Relaxed structures from a DFT study of interstitial H in amorphous Ga-Zn oxide (Ga:Zn = 1:1)

They can include metastable forms and reference structures, such as a clean host or a free molecule. Learned potentials proposed many of the starting structures, and made any amorphous part.

A periodic cell (Ga36HO90Zn36, charge +1), relaxed in r2SCAN:
163
Lattice="12.5286 0 0 0 12.5286 0 0 0 12.5286" pbc="T T T"
O 8.823 10.028 0.042
Zn 9.177 4.527 0.085
Ga 11.994 6.261 0.067
O 2.402 2.601 0.215
Ga 2.615 7.4 0.197
O 4.316 0.511 0.506
O 7.38 1.147 0.515
O 3.347 5.498 0.506
O 1.653 9.022 0.493
O 9.962 2.828 0.634
Ga 11.792 3.007 0.581
O 4.252 8.491 0.639
O 5.681 4.035 0.995
O 12.476 4.748 1.102
O 11.417 7.69 1.121
O 12.004 10.55 1.192
Ga 6.976 6.43 1.445
Ga 7.789 9.754 1.541
Zn 9.052 1.452 1.7
Zn 6.308 2.436 1.74
O 7.972 7.918 1.713
Ga 0.279 8.899 1.666
O 8.509 5.358 1.78
O 12.439 1.926 1.934
Ga 4.335 4.849 2.044
Zn 9.754 7.25 2.049
Zn 1.84 2.434 2.09
O 1.803 7.023 2.102
Ga 4.282 9.614 2.069
Zn 12.017 12.327 2.057
O 6.062 10.172 2.193
O 10.053 12.478 2.199
Ga 1.203 5.332 2.394
Zn 4.182 0.158 2.478
O 3.237 11.049 2.462
O 5.503 6.367 2.551
O 2.613 4.175 2.687
O 5.812 1.003 2.911
O 7.964 2.566 2.998
O 8.555 10.168 3.173
Ga 8.639 4.267 3.363
O 2.926 1.498 3.506
O 0.691 9.114 3.498
Zn 11.329 2.485 3.619
O 5.15 3.884 3.601
O 10.407 4.158 3.716
Zn 1.773 10.779 3.689
O 0.605 12.296 3.67
O 3.97 8.691 3.753
Ga 9.524 11.703 3.786
O 10.335 7.485 3.868
Ga 5.465 7.603 3.917
Zn 2.091 7.736 3.935
Zn 6.637 10.697 3.981
O 0.506 5.527 4.125
Ga 6.96 1.433 4.308
Ga 3.969 2.746 4.479
Zn 8.867 8.664 4.525
Zn 11.595 8.92 4.548
O 0.461 2.603 4.629
Zn 11.103 5.818 4.616
O 7.85 12.295 4.589
O 10.492 0.931 4.653
Ga 1.401 1.038 4.685
O 7.724 5.262 4.657
O 6.828 8.562 4.653
Ga 5.945 4.89 4.95
O 10.436 10.46 4.878
H 11.299 0.569 5.068
Ga 1.203 4.19 5.184
O 4.882 6.402 5.201
O 5.198 1.683 5.437
O 5.414 11.198 5.424
O 2.986 3.916 5.483
Zn 4.133 9.744 5.579
O 2.522 10.839 5.553
Zn 4.156 0.032 5.782
O 7.715 2.368 5.785
O 2.293 7.608 5.909
O 2.473 1.009 6.208
O 11.966 7.975 6.236
Zn 9.423 1.654 6.252
Zn 8.615 5.848 6.418
O 8.991 7.876 6.448
O 10.527 5.467 6.476
Zn 7.323 11.798 6.495
O 12.416 12.34 6.544
O 5.613 4.109 6.551
Ga 3.869 6.985 6.647
Zn 6.901 8.201 6.588
Zn 10.726 11.265 6.585
Ga 1.387 11.316 6.917
Ga 6.242 2.376 6.976
O 0.852 4.395 6.982
O 4.756 8.56 7.037
O 10.841 2.542 7.2
Ga 1.012 8.15 7.173
O 9.248 12.407 7.176
Ga 11.551 4.217 7.347
Zn 2.891 4.12 7.412
O 6.935 6.388 7.427
Ga 10.559 7.966 7.428
O 7.178 9.999 7.432
O 6.457 0.638 7.649
O 0.71 9.883 7.821
Zn 11.913 1.135 7.888
O 3.862 5.734 8.014
O 10.362 9.849 7.99
Ga 2.389 1.4 8.091
O 3.794 2.561 8.23
Ga 5.732 5.092 8.171
O 2.274 12.105 8.365
Zn 5.476 9.463 8.588
Ga 8.611 9.918 8.579
O 6.328 3.268 8.771
O 1.343 7.386 8.761
O 0.853 2.005 8.919
O 5.031 11.274 9.028
Zn 9.5 0.293 9.075
O 8.914 5.308 9.06
O 11.046 7.355 9.109
O 11.711 4.499 9.197
Zn 11.884 10.505 9.17
Zn 7.719 6.845 9.272
Ga 6.529 12.321 9.268
Zn 8.224 3.571 9.444
O 11.432 12.414 9.436
Zn 2.464 6.199 9.666
O 8.11 11.407 9.675
Ga 3.415 11.714 9.737
Ga 4.869 2.315 9.796
Ga 10.507 5.759 9.817
O 8.358 8.555 9.77
O 9.06 1.919 9.88
O 6.041 5.809 9.895
Ga 0.488 3.505 9.993
Zn 0.175 7.991 10.203
O 3.444 1.001 10.314
O 2.043 4.395 10.32
O 5.731 8.802 10.394
O 6.134 1.061 10.575
Zn 12.494 0.736 10.774
O 12.081 9.736 10.933
O 4.629 3.655 11.04
Ga 5.255 7.146 10.974
O 3.457 7.157 10.991
O 2.954 10.536 10.976
Zn 7.531 9.803 11.108
O 12.278 2.585 11.397
Zn 8.222 1.877 11.52
O 7.764 3.847 11.457
O 0.879 6.787 11.619
Ga 6.11 4.553 11.726
O 10.504 5.653 11.674
Zn 4.548 9.809 11.716
Ga 3.01 4.111 11.877
Zn 1.209 10.541 11.929
O 6.142 10.94 11.957
O 1.201 12.521 12.023
Ga 2.791 0.923 12.072
Ga 5.969 0.162 12.299
O 6.34 6.349 12.274
Zn 10.708 9.957 12.398

A periodic cell (Ga36HO90Zn36, charge +1), relaxed in HSE06:
163
Lattice="12.5286 0 0 0 12.5286 0 0 0 12.5286" pbc="T T T"
O 8.826 10.036 0.049
Zn 9.176 4.561 0.094
Ga 11.999 6.261 0.071
O 2.408 2.595 0.208
Ga 2.615 7.404 0.2
O 4.332 0.52 0.484
O 7.391 1.158 0.501
O 3.341 5.495 0.508
O 1.648 9.02 0.496
O 9.935 2.8 0.581
Ga 11.776 3.009 0.572
O 4.24 8.503 0.639
O 5.659 4.017 0.994
O 12.464 4.745 1.102
O 11.424 7.683 1.128
O 11.995 10.547 1.197
Ga 6.973 6.439 1.441
Ga 7.795 9.752 1.544
Zn 9.035 1.44 1.728
Zn 6.313 2.425 1.734
O 7.983 7.917 1.685
Ga 0.275 8.903 1.662
O 8.492 5.354 1.785
O 12.42 1.939 1.926
Ga 4.332 4.851 2.038
Zn 1.83 2.441 2.079
O 1.801 7.017 2.103
Zn 9.759 7.269 2.057
Ga 4.29 9.611 2.073
Zn 12.01 12.32 2.072
O 6.07 10.155 2.189
O 10.051 12.481 2.227
Zn 4.183 0.167 2.447
Ga 1.199 5.331 2.391
O 3.255 11.046 2.471
O 5.508 6.369 2.551
O 2.608 4.177 2.674
O 5.809 1.008 2.919
O 7.961 2.566 3.005
O 8.551 10.162 3.176
Ga 8.627 4.268 3.366
O 2.93 1.504 3.494
O 0.689 9.116 3.491
Zn 11.334 2.484 3.635
O 5.143 3.898 3.601
O 10.396 4.151 3.687
Zn 1.782 10.781 3.689
O 0.621 12.302 3.666
O 3.979 8.686 3.752
Ga 9.516 11.691 3.797
O 10.334 7.483 3.874
Ga 5.467 7.598 3.919
Zn 2.095 7.747 3.93
Zn 6.635 10.691 3.977
O 0.501 5.508 4.118
Ga 6.956 1.428 4.312
Ga 3.974 2.746 4.461
Zn 8.873 8.665 4.542
O 0.473 2.596 4.621
Zn 11.099 5.8 4.606
Zn 11.601 8.912 4.556
O 7.849 12.292 4.588
O 10.498 0.929 4.665
Ga 1.418 1.042 4.675
O 7.719 5.247 4.664
O 6.832 8.549 4.651
O 10.424 10.448 4.884
Ga 5.939 4.889 4.953
H 11.301 0.568 5.08
Ga 1.204 4.183 5.18
O 4.887 6.405 5.205
O 5.195 1.693 5.433
O 5.411 11.199 5.415
O 2.984 3.906 5.465
Zn 4.134 9.75 5.582
O 2.514 10.829 5.557
Zn 4.169 0.042 5.792
O 7.71 2.355 5.788
O 2.292 7.609 5.914
O 2.468 0.997 6.208
Zn 9.424 1.648 6.259
O 11.966 7.987 6.255
Zn 8.622 5.846 6.423
O 10.528 5.437 6.46
O 8.999 7.871 6.465
Zn 7.322 11.802 6.501
O 5.611 4.112 6.552
Ga 3.87 6.991 6.644
Zn 6.899 8.196 6.586
Zn 10.713 11.264 6.587
O 12.408 12.324 6.555
Ga 1.386 11.316 6.916
Ga 6.239 2.38 6.971
O 0.853 4.376 6.972
O 4.755 8.559 7.036
O 10.845 2.536 7.204
Ga 1.017 8.155 7.179
O 9.242 12.408 7.186
Ga 11.556 4.207 7.344
Zn 2.913 4.119 7.388
O 6.939 6.385 7.431
Ga 10.561 7.984 7.442
O 7.179 9.993 7.429
O 6.439 0.641 7.642
O 0.717 9.885 7.825
Zn 11.917 1.13 7.891
O 3.865 5.736 8.003
O 10.353 9.853 8.001
Ga 2.387 1.396 8.095
O 3.784 2.558 8.23
Ga 5.733 5.099 8.17
O 2.282 12.104 8.356
Zn 5.474 9.464 8.592
Ga 8.601 9.917 8.58
O 6.317 3.274 8.761
O 1.342 7.388 8.761
O 0.856 2.003 8.922
O 5.028 11.274 9.021
Zn 9.493 0.29 9.093
O 8.916 5.295 9.076
O 11.039 7.348 9.112
O 11.72 4.5 9.189
Zn 11.886 10.517 9.168
Zn 7.724 6.834 9.281
Ga 6.519 12.328 9.26
O 11.428 12.419 9.444
Zn 8.196 3.561 9.463
Zn 2.462 6.205 9.673
O 8.095 11.408 9.663
Ga 3.418 11.718 9.731
Ga 4.862 2.32 9.791
Ga 10.51 5.748 9.813
O 8.346 8.559 9.767
O 9.054 1.917 9.891
O 6.037 5.813 9.894
Ga 0.49 3.505 9.99
Zn 0.171 7.987 10.203
O 3.43 1.003 10.302
O 2.033 4.401 10.333
O 5.726 8.794 10.397
O 6.103 1.06 10.55
Zn 12.501 0.744 10.776
O 12.086 9.74 10.927
O 4.625 3.659 11.034
O 3.459 7.149 11.002
Ga 5.253 7.142 10.974
O 2.967 10.549 10.975
Zn 7.537 9.82 11.11
O 12.272 2.593 11.394
O 7.764 3.87 11.472
Zn 8.382 1.946 11.609
O 0.876 6.794 11.627
Ga 6.101 4.543 11.739
O 10.517 5.651 11.671
Zn 4.56 9.816 11.712
Ga 3.009 4.109 11.879
Zn 1.224 10.536 11.921
O 6.147 10.958 11.951
O 1.212 12.521 12.014
Ga 2.799 0.922 12.062
Ga 5.987 0.187 12.264
O 6.321 6.337 12.281
Zn 10.714 9.966 12.389

A periodic cell (Ga36O90Zn36), relaxed in r2SCAN:
162
Lattice="12.5286 0 0 0 12.5286 0 0 0 12.5286" pbc="T T T"
O 8.829 10.002 0.044
Zn 9.159 4.565 0.118
Ga 11.975 6.244 0.093
Ga 2.609 7.367 0.216
O 2.36 2.574 0.296
O 4.339 0.498 0.5
O 7.404 1.157 0.512
O 3.323 5.478 0.544
O 1.652 8.984 0.513
O 9.909 2.799 0.601
Ga 11.764 2.975 0.611
O 4.248 8.464 0.649
O 5.63 3.98 1.025
O 12.434 4.724 1.119
O 11.406 7.673 1.153
O 12.033 10.525 1.204
Ga 6.954 6.448 1.468
Ga 7.805 9.772 1.562
O 7.967 7.926 1.719
Ga 0.285 8.866 1.698
Zn 9.036 1.434 1.79
Zn 6.287 2.386 1.754
O 8.479 5.363 1.804
O 12.372 1.89 1.96
Ga 4.3 4.806 2.084
O 1.76 6.988 2.136
Zn 9.738 7.261 2.091
Ga 4.28 9.588 2.082
Zn 11.961 12.307 2.097
O 10.004 12.399 2.112
Zn 1.769 2.304 2.239
O 6.057 10.138 2.192
Ga 1.168 5.284 2.424
Zn 4.172 0.169 2.469
O 3.24 11.026 2.455
O 5.488 6.347 2.579
O 2.57 4.126 2.707
O 5.875 0.909 2.899
O 7.927 2.572 3.011
O 8.546 10.221 3.188
Ga 8.602 4.264 3.387
O 3.006 1.435 3.464
O 0.704 9.107 3.526
O 5.112 3.863 3.628
Zn 11.174 2.371 3.7
O 10.374 4.14 3.701
Zn 1.787 10.806 3.684
O 0.567 12.254 3.683
O 3.962 8.669 3.771
Ga 9.546 11.797 3.831
O 10.319 7.483 3.904
Ga 5.469 7.592 3.941
Zn 2.092 7.72 3.952
Zn 6.609 10.753 3.955
O 0.466 5.461 4.152
Ga 6.923 1.418 4.338
Ga 3.888 2.708 4.461
O 10.354 0.863 4.599
Zn 11.072 5.784 4.618
Zn 8.884 8.75 4.557
Zn 11.606 8.905 4.57
O 7.792 12.274 4.641
O 0.352 2.542 4.657
O 7.683 5.254 4.678
O 6.822 8.564 4.67
O 10.407 10.413 4.889
Ga 5.905 4.862 4.971
Ga 0.803 0.832 5.097
Ga 1.147 4.102 5.201
O 4.867 6.395 5.225
O 5.142 1.666 5.447
O 5.336 11.234 5.379
O 2.944 3.909 5.472
Zn 3.974 0.048 5.586
Zn 4.148 9.739 5.591
O 2.515 10.834 5.581
O 7.671 2.367 5.803
O 2.275 7.591 5.933
Zn 9.42 1.598 6.148
O 2.338 1.043 6.207
O 11.948 7.948 6.262
Zn 8.596 5.847 6.42
O 10.494 5.429 6.478
O 8.973 7.878 6.47
Zn 10.699 11.367 6.501
Zn 7.22 11.797 6.494
O 5.559 4.098 6.577
Zn 6.893 8.195 6.596
O 12.493 12.355 6.565
Ga 3.855 6.977 6.669
Ga 6.192 2.356 6.981
O 0.822 4.337 7.003
Ga 1.437 11.237 7.004
O 4.733 8.557 7.064
O 10.81 2.509 7.185
Ga 0.988 8.097 7.2
O 9.233 12.403 7.212
Zn 2.902 4.099 7.389
Ga 11.516 4.184 7.356
O 6.916 6.379 7.432
Ga 10.535 7.996 7.449
O 7.14 10.007 7.43
O 6.458 0.642 7.68
O 0.686 9.84 7.863
Zn 11.835 1.138 7.967
O 3.837 5.72 8.034
O 10.352 9.878 7.965
Ga 2.352 1.389 8.076
O 3.761 2.541 8.248
Ga 5.717 5.083 8.192
O 2.283 12.092 8.407
Ga 8.597 9.956 8.55
Zn 5.466 9.453 8.618
O 6.295 3.265 8.79
O 1.328 7.345 8.79
O 0.824 1.971 8.956
Zn 9.455 0.322 9.087
O 8.885 5.294 9.09
O 11.028 7.352 9.121
O 5.024 11.261 9.069
O 11.683 4.477 9.209
Zn 11.823 10.482 9.195
Zn 7.706 6.848 9.274
Ga 6.513 12.324 9.292
Zn 8.168 3.553 9.489
O 11.414 12.398 9.457
Zn 2.45 6.151 9.693
O 8.34 8.574 9.731
O 8.098 11.41 9.686
Ga 4.837 2.309 9.82
Ga 10.485 5.749 9.822
Ga 3.421 11.725 9.794
O 9.094 1.943 9.927
O 6.033 5.814 9.903
Ga 0.457 3.482 10.019
Zn 0.165 7.975 10.228
O 3.414 1.007 10.354
O 2.006 4.366 10.378
O 5.725 8.784 10.423
O 6.098 1.062 10.575
Zn 12.505 0.711 10.794
O 3.441 7.122 11.009
Ga 5.24 7.127 10.995
O 12.076 9.721 10.95
O 2.96 10.516 11.008
O 4.592 3.658 11.06
Zn 7.542 9.803 11.107
O 12.24 2.558 11.418
O 7.75 3.861 11.495
O 0.859 6.767 11.641
Zn 8.442 1.945 11.659
O 10.486 5.658 11.684
Zn 4.568 9.813 11.749
Ga 6.08 4.515 11.78
Ga 2.971 4.068 11.939
Zn 1.212 10.52 11.968
O 6.161 10.946 11.963
O 1.207 12.496 12.039
Ga 2.786 0.924 12.123
Ga 6.003 0.181 12.29
O 6.304 6.318 12.306
Zn 10.713 9.956 12.44

A periodic cell (Ga36HO90Zn36, charge -1), relaxed in r2SCAN:
163
Lattice="12.5286 0 0 0 12.5286 0 0 0 12.5286" pbc="T T T"
Ga 11.78 6.4 0.049
O 8.815 10.184 0.029
Zn 9.06 4.454 0.12
O 2.293 2.513 0.257
Ga 11.66 2.851 0.407
O 1.532 8.499 0.404
O 4.336 0.509 0.466
O 7.343 1.05 0.486
O 9.794 2.645 0.506
H 12.146 4.33 0.633
O 3.324 5.371 0.559
Ga 2.958 7.308 0.566
O 11.01 8.049 0.722
O 4.422 8.506 0.776
O 12.207 10.436 1.018
O 5.516 3.825 1.1
Ga 6.877 6.495 1.391
O 7.885 7.98 1.584
Ga 0.157 8.622 1.613
Ga 7.89 9.833 1.571
Zn 8.989 1.323 1.735
O 8.388 5.388 1.741
O 0.094 6.437 1.672
O 12.287 1.828 1.824
Zn 6.23 2.231 1.754
Zn 12.016 12.225 1.811
Zn 9.674 7.277 1.938
O 6.157 10.415 2.043
Ga 4.433 9.716 2.139
O 10.039 12.345 2.074
Ga 4.209 4.758 2.166
Zn 1.661 2.32 2.276
Zn 4.116 0.204 2.443
O 3.22 11.03 2.363
O 2.709 6.87 2.533
O 5.512 6.248 2.579
O 2.435 4.104 2.707
Ga 1.366 5.594 2.66
O 5.947 0.731 2.969
O 7.92 2.561 2.973
O 8.631 10.17 3.215
Ga 8.546 4.304 3.306
O 3.029 1.465 3.363
Zn 11.224 2.602 3.401
O 0.71 8.989 3.377
O 10.336 4.253 3.544
O 0.494 12.163 3.47
O 5.024 3.806 3.664
O 10.345 7.485 3.729
Zn 1.795 10.82 3.667
Zn 6.556 11.297 3.701
O 4.182 8.852 3.809
Ga 9.664 11.723 3.779
Ga 5.441 7.51 3.92
Zn 2.291 7.988 4.047
O 0.502 5.405 4.287
Ga 7.02 1.497 4.355
Zn 8.808 8.578 4.41
O 10.587 0.951 4.493
O 0.373 2.461 4.481
Ga 3.898 2.558 4.519
Zn 11.624 8.904 4.481
O 7.642 5.202 4.641
Zn 11.128 5.835 4.556
O 6.889 8.312 4.6
O 8.002 12.384 4.576
Ga 12.44 0.689 4.802
O 10.664 10.548 4.836
Ga 5.851 4.849 4.934
Ga 1.15 3.955 5.223
O 4.774 6.344 5.19
O 5.325 1.7 5.423
O 5.62 11.231 5.418
O 2.454 10.543 5.492
O 2.902 3.613 5.608
Zn 4.263 9.875 5.579
O 7.829 2.367 5.842
O 2.284 7.593 5.942
Zn 9.556 1.564 6.099
O 11.958 7.903 6.153
Zn 4.633 0.072 6.339
Zn 8.577 5.826 6.345
O 8.988 7.861 6.325
O 10.467 5.41 6.391
Zn 7.458 11.699 6.447
Zn 6.905 8.176 6.532
O 0.017 12.459 6.487
O 5.656 4.08 6.555
Zn 10.83 11.21 6.603
Ga 3.842 6.983 6.68
O 2.841 0.462 6.795
Ga 1.643 11.46 6.894
Ga 6.36 2.393 6.997
O 0.793 4.314 7.005
O 4.791 8.549 6.982
O 10.882 2.513 7.114
Ga 0.994 8.244 7.1
O 9.299 12.362 7.109
Ga 11.489 4.225 7.345
Ga 10.528 7.95 7.308
O 6.983 6.376 7.42
Zn 2.807 4.09 7.511
O 7.181 9.942 7.451
O 0.565 10.016 7.482
O 6.341 0.547 7.587
Zn 11.958 1.201 7.928
O 3.877 5.692 7.973
O 10.355 9.813 7.957
Ga 5.719 5.103 8.122
O 3.764 2.59 8.367
Ga 2.504 1.216 8.489
Zn 5.466 9.384 8.58
Ga 8.628 9.882 8.587
O 6.381 3.239 8.758
O 1.358 7.624 8.763
O 1.803 11.893 8.818
O 0.901 2.004 8.924
O 4.838 11.206 8.909
Zn 9.448 0.304 9.009
O 10.914 7.31 8.969
Zn 12.078 10.61 9.041
O 11.63 4.402 9.202
O 8.966 5.297 9.191
Ga 6.396 12.202 9.238
Zn 7.76 6.801 9.3
O 11.385 12.421 9.322
Zn 8.222 3.597 9.527
O 8.06 11.411 9.594
Ga 4.945 2.352 9.777
O 6.054 5.763 9.829
O 8.321 8.558 9.815
Ga 3.269 11.498 9.844
O 9.011 1.895 9.864
Ga 10.607 5.766 9.938
Ga 0.415 3.429 10.019
Zn 12.418 8.139 9.992
Zn 1.93 6.336 10.058
O 3.386 0.868 10.299
O 5.62 8.649 10.342
O 1.915 4.386 10.437
O 6.068 1.005 10.491
Zn 0.023 0.517 10.707
Ga 5.117 6.968 10.839
O 12.074 9.84 10.822
O 0.09 6.478 10.986
O 4.571 3.605 11.07
Zn 7.569 9.818 11.114
O 3.342 7.075 11.17
O 2.954 10.405 11.199
O 12.138 2.34 11.257
O 7.641 3.744 11.52
Zn 8.384 1.843 11.603
Zn 4.606 9.659 11.726
O 6.079 10.948 11.662
O 10.256 5.662 11.789
Ga 2.938 3.997 11.929
Ga 6.007 4.401 11.92
Ga 2.743 0.866 12.103
Zn 1.183 10.343 12.072
O 1.191 12.409 12.063
Ga 5.949 0.124 12.207
O 6.136 6.231 12.281
Zn 10.706 9.861 12.349

A periodic cell (Ga36HO90Zn36, charge -1), relaxed in HSE06:
163
Lattice="12.5286 0 0 0 12.5286 0 0 0 12.5286" pbc="T T T"
Ga 11.791 6.406 0.047
O 8.822 10.175 0.045
Zn 9.067 4.46 0.122
O 2.303 2.51 0.24
Ga 11.653 2.847 0.414
O 1.533 8.492 0.403
O 4.333 0.504 0.454
O 7.331 1.05 0.475
O 9.79 2.638 0.507
O 3.324 5.371 0.559
Ga 2.961 7.309 0.568
H 12.132 4.324 0.672
O 11.026 8.046 0.732
O 4.411 8.516 0.776
O 12.213 10.437 1.016
O 5.506 3.818 1.101
Ga 6.881 6.492 1.388
O 7.892 7.972 1.581
Ga 0.168 8.631 1.61
Ga 7.891 9.822 1.58
Zn 8.971 1.31 1.725
O 8.377 5.377 1.741
O 0.104 6.423 1.661
O 12.289 1.829 1.826
Zn 6.237 2.229 1.754
Zn 12.005 12.216 1.831
Zn 9.682 7.287 1.943
Ga 4.437 9.71 2.144
O 6.161 10.396 2.055
O 10.033 12.346 2.091
Zn 1.673 2.328 2.248
Ga 4.21 4.764 2.161
Zn 4.114 0.208 2.43
O 3.236 11.026 2.382
O 2.706 6.864 2.531
O 5.513 6.256 2.57
O 2.439 4.107 2.692
Ga 1.369 5.589 2.655
O 5.945 0.729 2.972
O 7.914 2.555 2.976
O 8.629 10.166 3.218
O 3.034 1.474 3.347
Ga 8.54 4.297 3.302
Zn 11.235 2.601 3.41
O 0.711 8.986 3.373
O 10.326 4.243 3.534
O 0.488 12.158 3.483
O 5.022 3.82 3.661
O 10.346 7.483 3.735
Zn 1.802 10.829 3.677
Zn 6.549 11.305 3.7
O 4.188 8.842 3.809
Ga 9.655 11.717 3.786
Ga 5.444 7.503 3.918
Zn 2.292 7.983 4.045
O 0.505 5.389 4.278
Ga 7.019 1.494 4.355
Zn 8.81 8.577 4.418
O 10.585 0.947 4.501
O 0.364 2.452 4.5
Ga 3.899 2.567 4.499
Zn 11.127 5.817 4.546
Zn 11.63 8.898 4.486
O 7.64 5.186 4.639
O 6.896 8.288 4.599
O 7.997 12.383 4.574
Ga 12.431 0.684 4.807
O 10.656 10.543 4.836
Ga 5.852 4.847 4.936
Ga 1.147 3.946 5.221
O 4.782 6.343 5.188
O 5.322 1.713 5.412
O 5.607 11.238 5.415
O 2.458 10.554 5.503
O 2.899 3.611 5.59
Zn 4.263 9.87 5.575
O 7.823 2.355 5.842
O 2.288 7.602 5.947
Zn 9.556 1.563 6.107
O 11.962 7.919 6.17
Zn 4.626 0.09 6.328
Zn 8.585 5.831 6.335
O 8.998 7.862 6.335
O 10.472 5.391 6.38
Zn 7.444 11.706 6.448
Zn 6.906 8.172 6.53
O 0.014 12.454 6.488
O 5.662 4.082 6.555
Zn 10.814 11.214 6.6
Ga 3.847 6.987 6.67
O 2.837 0.463 6.812
Ga 1.64 11.463 6.902
Ga 6.357 2.397 6.99
O 0.793 4.292 6.999
O 4.794 8.546 6.981
O 10.878 2.512 7.13
Ga 1.001 8.251 7.106
O 9.288 12.362 7.112
Ga 11.492 4.219 7.343
Ga 10.532 7.968 7.317
O 6.993 6.373 7.421
O 7.179 9.941 7.445
Zn 2.825 4.089 7.488
O 0.577 10.017 7.498
O 6.326 0.556 7.584
Zn 11.972 1.203 7.925
O 3.887 5.693 7.951
O 10.348 9.821 7.962
Ga 5.723 5.113 8.116
O 3.754 2.593 8.377
Ga 2.503 1.217 8.5
Zn 5.463 9.387 8.58
Ga 8.619 9.885 8.58
O 6.376 3.243 8.749
O 1.357 7.62 8.761
O 1.805 11.894 8.819
O 4.837 11.205 8.917
Zn 9.447 0.3 9.017
O 0.901 1.997 8.951
O 10.902 7.31 8.971
Zn 12.079 10.626 9.048
O 11.64 4.413 9.197
O 8.97 5.295 9.213
Ga 6.386 12.209 9.23
Zn 7.764 6.797 9.304
O 11.383 12.431 9.322
Zn 8.211 3.597 9.533
O 8.044 11.412 9.583
Ga 4.949 2.366 9.77
O 6.049 5.77 9.822
O 8.306 8.57 9.807
Ga 3.267 11.499 9.841
O 8.987 1.888 9.862
Ga 10.611 5.765 9.939
Ga 0.415 3.441 10.024
Zn 12.414 8.129 9.983
Zn 1.931 6.346 10.072
O 3.386 0.862 10.291
O 5.607 8.641 10.338
O 1.912 4.391 10.448
O 6.051 1.005 10.48
Zn 0.032 0.551 10.695
Ga 5.12 6.966 10.842
O 12.076 9.832 10.815
O 0.089 6.477 10.985
O 4.577 3.607 11.072
Zn 7.587 9.843 11.116
O 3.35 7.066 11.179
O 2.959 10.412 11.195
O 12.131 2.364 11.262
O 7.639 3.753 11.529
Zn 8.394 1.863 11.612
Zn 4.609 9.659 11.718
O 6.083 10.95 11.67
O 10.274 5.658 11.792
Ga 2.943 4 11.927
Ga 6.005 4.396 11.932
O 1.198 12.414 12.039
Ga 2.746 0.865 12.088
Zn 1.183 10.344 12.059
Ga 5.942 0.128 12.192
O 6.139 6.224 12.28
Zn 10.716 9.851 12.35
